Relaxed surfaces of HfTi3O8 (P21)

Miller indices refer to the conventional cell with roughly a = 5.5 Å, b = 5.2 Å, c = 9.3 Å, beta = 90.3°. A slab's termination, or an adsorbate's site, needn't be the most stable one. Unless it was free, the lattice is the bulk crystal's, which may come from another functional.

A (102) slab (6 Hf, 48 O and 18 Ti atoms), relaxed in r2SCAN:
72
Lattice="5.2407 0 0 0 14.509 0 0 0 24.6899" pbc="T T F"
O 2.887 1.317 7.626
O 4.876 8.409 7.563
O 1.715 12.438 7.61
O 0.838 4.926 7.718
O 3.571 5.832 8.248
O 4.339 13.284 8.168
O 2.533 9.548 8.269
O 0.151 2.383 8.393
Hf 3.263 11.479 8.4
Ti 4.385 0.665 8.453
Ti 3.496 7.75 8.47
Ti 4.644 4.226 8.582
O 5.152 10.927 8.946
Ti 1.899 1.854 9.087
O 2.808 3.576 9.063
Ti 1.895 5.344 9.145
O 1.684 7.215 9.145
Hf 0.736 9.067 9.121
Ti 0.766 12.763 9.084
O 0.941 0.134 9.245
O 3.519 0.929 9.974
O 4.264 8.095 10.045
O 2.371 11.967 10.046
O 0.202 4.742 10.104
O 4.935 12.698 11.023
O 2.82 5.498 11.108
O 1.615 2.165 11.151
O 0.943 9.265 11.181
O 3.578 10.121 11.849
O 4.293 3.038 11.923
Ti 4.472 4.883 11.938
Ti 3.404 12.015 11.907
Hf 3.3 1.201 11.991
Ti 4.539 8.426 12.016
O 0.211 6.675 12.079
O 2.52 13.826 12.057
O 5.14 0.683 12.632
O 2.831 7.834 12.611
Ti 1.918 6.083 12.673
Hf 0.68 13.308 12.699
Ti 0.784 2.494 12.783
O 0.957 4.388 12.841
Ti 1.852 9.626 12.752
O 1.673 11.471 12.766
O 3.563 5.244 13.509
O 4.236 12.344 13.539
O 0.2 9.011 13.582
O 2.314 1.811 13.667
O 4.991 2.542 14.644
O 1.644 6.414 14.645
O 2.822 9.767 14.586
O 0.898 13.58 14.716
O 3.561 14.375 15.445
O 4.304 7.294 15.545
Ti 4.515 9.165 15.545
Ti 3.387 1.746 15.606
Hf 3.356 5.442 15.569
O 0.188 10.933 15.627
Ti 4.519 12.655 15.603
O 2.532 3.581 15.743
Ti 2.023 10.283 16.108
Ti 0.875 6.759 16.22
Ti 1.765 13.844 16.237
Hf 0.643 3.03 16.29
O 2.772 12.126 16.297
O 5.153 4.961 16.421
O 0.951 8.677 16.442
O 1.719 1.225 16.521
O 3.459 9.583 16.972
O 4.336 2.07 17.08
O 2.255 6.1 17.127
O 0.266 13.192 17.064

A (001) slab (4 Hf, 32 O and 12 Ti atoms), relaxed in r2SCAN:
48
Lattice="5.2407 0 0 0 5.5306 0 0 0 33.3439" pbc="T T F"
O 2.858 3.622 7.537
O 0.295 4.65 7.504
Ti 4.372 3.583 8.495
Ti 1.764 4.786 8.534
O 1.677 0.942 9.624
O 4.382 2.027 9.644
O 3.598 4.762 9.58
O 1 3.733 9.759
Ti 0.728 2.193 10.777
Hf 3.334 0.684 10.912
O 5.176 0.686 11.757
O 2.355 2.231 11.851
O 4.974 3.321 12.2
O 2.556 4.894 12.257
Hf 0.736 4.921 13.132
Ti 3.371 3.279 13.233
O 1.693 3.51 14.302
O 4.243 4.658 14.335
O 3.557 1.878 14.444
O 0.907 0.827 14.538
Ti 4.504 0.534 15.578
Ti 1.862 2.166 15.585
O 2.792 0.581 16.487
O 0.162 2.164 16.492
O 2.782 3.331 16.852
O 0.172 4.914 16.857
Ti 4.482 3.33 17.759
Ti 1.884 4.962 17.766
O 3.527 4.668 18.806
O 0.937 3.617 18.899
O 1.623 0.837 19.009
O 4.314 1.985 19.042
Ti 0.751 2.216 20.111
Hf 3.357 0.574 20.212
O 5.176 0.601 21.087
O 2.354 2.174 21.144
O 4.976 3.265 21.493
O 2.555 4.81 21.586
Hf 0.714 4.811 22.432
Ti 3.348 3.302 22.567
O 3.62 1.762 23.585
O 1.762 3.468 23.699
O 4.298 4.553 23.72
O 0.977 0.734 23.764
Ti 4.385 0.709 24.81
Ti 1.751 1.912 24.849
O 2.915 0.845 25.84
O 0.237 1.873 25.807

A (101) slab (6 Hf, 48 O and 18 Ti atoms), relaxed in r2SCAN with the first 29 atoms held:
72
Lattice="5.2407 0 0 0 10.879 0 0 0 29.2032" pbc="T T F"
Ti 1.886 2.807 11.899
O 3.537 1.771 12.14
O 2.798 4.492 12.199
O 3.573 6.91 12.252
O 5.007 9.615 12.358
Ti 3.35 8.66 12.792
Ti 1.866 6.07 13.11
O 0.175 5.293 13.565
O 1.711 7.877 13.572
O 1.633 2.449 13.722
O 2.549 10.324 13.685
Hf 3.359 1.263 14.074
Hf 0.739 9.616 14.232
O 5.169 0.555 14.622
O 4.254 8.43 14.584
O 4.332 3.002 14.734
O 2.795 5.586 14.742
Ti 4.487 4.809 15.197
Ti 0.73 2.219 15.515
O 2.386 1.264 15.948
O 0.952 3.969 16.055
O 0.178 6.387 16.107
O 0.917 9.108 16.166
Ti 4.506 8.072 16.408
Ti 1.886 5.637 16.651
O 3.537 4.6 16.892
O 2.798 7.322 16.951
O 3.573 9.739 17.004
O 5.007 1.566 17.11
O 3.021 4.173 7.395
O 4.853 6.607 7.664
Ti 3.369 5.803 8.232
Ti 1.826 3.434 8.615
O 2.424 7.547 8.629
O 0.191 2.58 8.812
O 1.602 10.486 9.059
O 1.626 5.096 9.18
Hf 0.623 6.859 9.419
Hf 3.157 9.351 9.401
O 5.031 8.637 9.821
O 4.264 0.198 9.854
O 4.184 5.601 9.885
O 2.81 2.757 9.983
Ti 4.575 2.027 10.352
Ti 0.646 10.313 10.609
O 2.349 9.207 11.163
O 0.894 1.179 11.251
O 0.181 3.595 11.357
O 0.868 6.352 11.425
Ti 4.547 5.258 11.746
Ti 3.339 0.605 17.507
Ti 1.815 8.889 17.838
O 0.222 8.077 18.328
O 1.695 10.683 18.365
O 2.534 2.215 18.505
O 1.66 5.298 18.458
Hf 3.39 4.026 18.87
Hf 0.714 1.502 19.114
O 4.256 0.237 19.209
O 5.173 3.351 19.501
O 4.335 5.759 19.515
O 2.901 8.446 19.482
Ti 0.911 5.01 20.105
Ti 4.598 7.453 20.142
O 2.317 4.077 20.611
O 0.993 6.71 20.883
O 0.312 9.11 20.904
Ti 4.512 10.604 20.938
O 0.487 1.035 21.07
Ti 2.187 8.479 21.159
O 3.545 7.388 21.648
O 2.931 10.055 21.748

A (102) slab (4 Hf, 32 O and 12 Ti atoms), relaxed in RPBE with the first 24 atoms held:
48
Lattice="5.3149 0 0 0 14.7192 0 0 0 21.3258" pbc="T T F"
O 2.829 3.641 9.074
O 5.225 11.088 9.107
O 1.744 7.33 9.256
Hf 0.747 9.234 9.345
O 0.987 0.117 9.366
Ti 1.917 1.951 9.437
Ti 1.889 5.432 9.465
Ti 0.694 13.031 9.466
O 3.576 1.036 9.949
O 4.317 8.205 10.083
O 2.427 12.211 10.138
O 0.223 4.885 10.179
O 2.881 5.522 11.147
O 1.659 2.202 11.243
O 5.085 12.914 11.188
O 0.918 9.37 11.377
Ti 4.546 4.975 11.86
Ti 4.574 8.455 11.889
Ti 3.351 12.095 11.859
Hf 3.404 1.173 11.981
O 3.644 10.29 11.96
O 4.401 3.077 12.07
O 2.568 14.038 12.219
O 0.171 6.766 12.252
O 2.979 1.333 7.56
O 4.985 8.543 7.646
O 0.872 5.046 7.796
O 1.644 12.623 7.783
Ti 4.405 0.741 8.326
O 3.608 5.94 8.293
O 4.383 13.503 8.307
Ti 3.535 7.883 8.404
O 2.548 9.686 8.37
Hf 3.244 11.742 8.395
O 0.182 2.465 8.504
Ti 4.751 4.339 8.506
Ti 2.094 6.067 12.819
O 2.84 7.942 12.822
Ti 0.877 2.523 12.922
Hf 0.587 13.384 12.931
O 5.206 0.72 12.956
O 0.951 4.467 13.032
Ti 1.748 9.666 13
O 1.725 11.622 13.019
O 3.529 5.361 13.529
O 4.301 12.503 13.542
O 2.327 1.864 13.68
O 0.321 9.073 13.766

A (102) slab (4 Hf, 32 O and 12 Ti atoms), relaxed in RPBE with the first 24 atoms held:
48
Lattice="5.3149 0 0 0 14.7192 0 0 0 21.3258" pbc="T T F"
O 2.979 1.333 6.31
O 4.985 8.543 6.396
O 0.872 5.046 6.546
O 1.644 12.623 6.533
O 3.608 5.94 7.043
Ti 4.405 0.741 7.076
O 2.548 9.686 7.12
Hf 3.244 11.742 7.145
O 4.383 13.503 7.057
Ti 3.535 7.883 7.154
O 0.182 2.465 7.254
Ti 4.751 4.339 7.256
O 2.829 3.641 7.824
O 5.225 11.088 7.857
O 1.744 7.33 8.006
O 0.987 0.117 8.116
Hf 0.747 9.234 8.095
Ti 1.917 1.951 8.187
Ti 1.889 5.432 8.215
Ti 0.694 13.031 8.216
O 3.576 1.036 8.699
O 4.317 8.205 8.833
O 0.223 4.885 8.929
O 2.427 12.211 8.888
O 2.855 5.556 10.038
O 5.054 12.986 10.047
O 1.669 2.198 10.07
O 0.922 9.422 10.134
Hf 3.426 1.141 10.87
O 4.383 3.034 10.937
Ti 4.562 8.483 10.922
O 3.611 10.221 10.859
Ti 3.405 12.116 10.944
Ti 4.58 4.928 11.015
O 0.186 6.715 11.073
O 2.527 14.014 11.082
Ti 2.053 6.082 11.567
Ti 0.9 2.485 11.703
O 2.811 7.936 11.71
Ti 1.756 9.668 11.69
Hf 0.63 13.424 11.721
O 5.206 0.682 11.834
O 0.947 4.42 11.938
O 1.729 11.612 11.912
O 3.496 5.343 12.446
O 2.328 1.784 12.513
O 0.251 9.015 12.476
O 4.348 12.467 12.462

A (102) slab with C added as an adsorbate (1 C, 4 Hf, 32 O and 12 Ti atoms), relaxed in RPBE with the first 24 atoms held:
49
Lattice="5.3149 0 0 0 14.7192 0 0 0 21.3258" pbc="T T F"
O 2.979 1.333 6.31
O 4.985 8.543 6.396
O 0.872 5.046 6.546
O 1.644 12.623 6.533
O 3.608 5.94 7.043
Ti 4.405 0.741 7.076
O 2.548 9.686 7.12
Hf 3.244 11.742 7.145
O 4.383 13.503 7.057
Ti 3.535 7.883 7.154
O 0.182 2.465 7.254
Ti 4.751 4.339 7.256
O 2.829 3.641 7.824
O 5.225 11.088 7.857
O 1.744 7.33 8.006
O 0.987 0.117 8.116
Hf 0.747 9.234 8.095
Ti 1.917 1.951 8.187
Ti 1.889 5.432 8.215
Ti 0.694 13.031 8.216
O 3.576 1.036 8.699
O 4.317 8.205 8.833
O 0.223 4.885 8.929
O 2.427 12.211 8.888
O 1.667 2.197 10.07
O 2.861 5.551 10.053
O 0.945 9.428 10.129
O 5.16 12.888 10.129
Hf 3.327 1.181 10.787
O 3.649 10.214 10.798
Ti 4.552 8.569 10.878
Ti 3.536 12.174 10.891
O 4.408 3.011 11.044
Ti 4.579 4.988 11.047
O 0.207 6.699 11.048
O 2.604 13.966 11.073
O 0.001 0.54 11.547
Ti 2.046 6.123 11.57
O 2.824 7.945 11.718
Ti 1.772 9.635 11.711
Ti 0.878 2.612 11.824
Hf 0.773 13.243 11.938
O 0.961 4.494 12.034
O 1.836 11.525 12.03
O 2.346 1.71 12.494
O 3.511 5.386 12.459
O 0.253 9.012 12.465
O 4.373 12.419 12.497
C 0.409 0.751 12.82

A (102) slab with C added as an adsorbate (1 C, 4 Hf, 32 O and 12 Ti atoms), relaxed in RPBE with the first 24 atoms held:
49
Lattice="5.3149 0 0 0 14.7192 0 0 0 21.3258" pbc="T T F"
O 2.979 1.333 6.31
O 4.985 8.543 6.396
O 0.872 5.046 6.546
O 1.644 12.623 6.533
O 3.608 5.94 7.043
Ti 4.405 0.741 7.076
O 2.548 9.686 7.12
Hf 3.244 11.742 7.145
O 4.383 13.503 7.057
Ti 3.535 7.883 7.154
O 0.182 2.465 7.254
Ti 4.751 4.339 7.256
O 2.829 3.641 7.824
O 5.225 11.088 7.857
O 1.744 7.33 8.006
O 0.987 0.117 8.116
Hf 0.747 9.234 8.095
Ti 1.917 1.951 8.187
Ti 1.889 5.432 8.215
Ti 0.694 13.031 8.216
O 3.576 1.036 8.699
O 4.317 8.205 8.833
O 0.223 4.885 8.929
O 2.427 12.211 8.888
O 2.87 5.606 10.017
O 1.697 2.223 10.077
O 0.941 9.45 10.119
O 5.078 12.903 10.074
Ti 3.371 12.111 10.619
O 3.66 10.347 10.842
O 2.397 14.042 10.763
Ti 4.604 8.458 10.911
Hf 3.442 1.208 11.038
O 4.389 3.126 10.953
Ti 4.592 4.961 10.964
O 0.193 6.821 11.037
Ti 2.096 6.139 11.563
Ti 0.938 2.59 11.687
O 2.848 8.026 11.69
Ti 1.743 9.737 11.695
O 0.029 0.788 11.818
O 1.646 11.643 11.848
O 0.952 4.56 11.904
Hf 0.662 13.506 11.854
C 2.863 14.087 12.296
O 3.522 5.432 12.427
O 3.903 13.06 12.376
O 0.26 9.089 12.484
O 2.387 2.113 12.566

A (102) slab with C added as an adsorbate (1 C, 4 Hf, 32 O and 12 Ti atoms), relaxed in RPBE with the first 24 atoms held:
49
Lattice="5.3149 0 0 0 14.7192 0 0 0 21.3258" pbc="T T F"
O 2.979 1.333 6.31
O 4.985 8.543 6.396
O 0.872 5.046 6.546
O 1.644 12.623 6.533
O 3.608 5.94 7.043
Ti 4.405 0.741 7.076
O 2.548 9.686 7.12
Hf 3.244 11.742 7.145
O 4.383 13.503 7.057
Ti 3.535 7.883 7.154
O 0.182 2.465 7.254
Ti 4.751 4.339 7.256
O 2.829 3.641 7.824
O 5.225 11.088 7.857
O 1.744 7.33 8.006
O 0.987 0.117 8.116
Hf 0.747 9.234 8.095
Ti 1.917 1.951 8.187
Ti 1.889 5.432 8.215
Ti 0.694 13.031 8.216
O 3.576 1.036 8.699
O 4.317 8.205 8.833
O 0.223 4.885 8.929
O 2.427 12.211 8.888
O 2.862 5.569 10.034
O 5.049 12.99 10.042
O 1.669 2.202 10.066
O 0.858 9.388 10.154
Ti 4.588 8.454 10.75
Hf 3.426 1.148 10.87
O 4.379 3.033 10.927
O 3.62 10.193 10.938
Ti 4.569 4.917 11.044
Ti 3.39 12.135 10.957
O 0.179 6.756 11.129
O 2.527 14.018 11.072
Ti 2.054 6.098 11.57
Ti 0.9 2.49 11.705
O 2.746 7.894 11.718
Hf 0.629 13.431 11.714
O 5.205 0.689 11.832
Ti 1.875 9.656 11.75
O 0.934 4.417 11.944
O 1.717 11.628 11.877
O 2.329 1.786 12.509
O 3.489 5.313 12.453
O 4.342 12.484 12.463
O 0.105 8.998 12.979
C 1 9.335 13.736
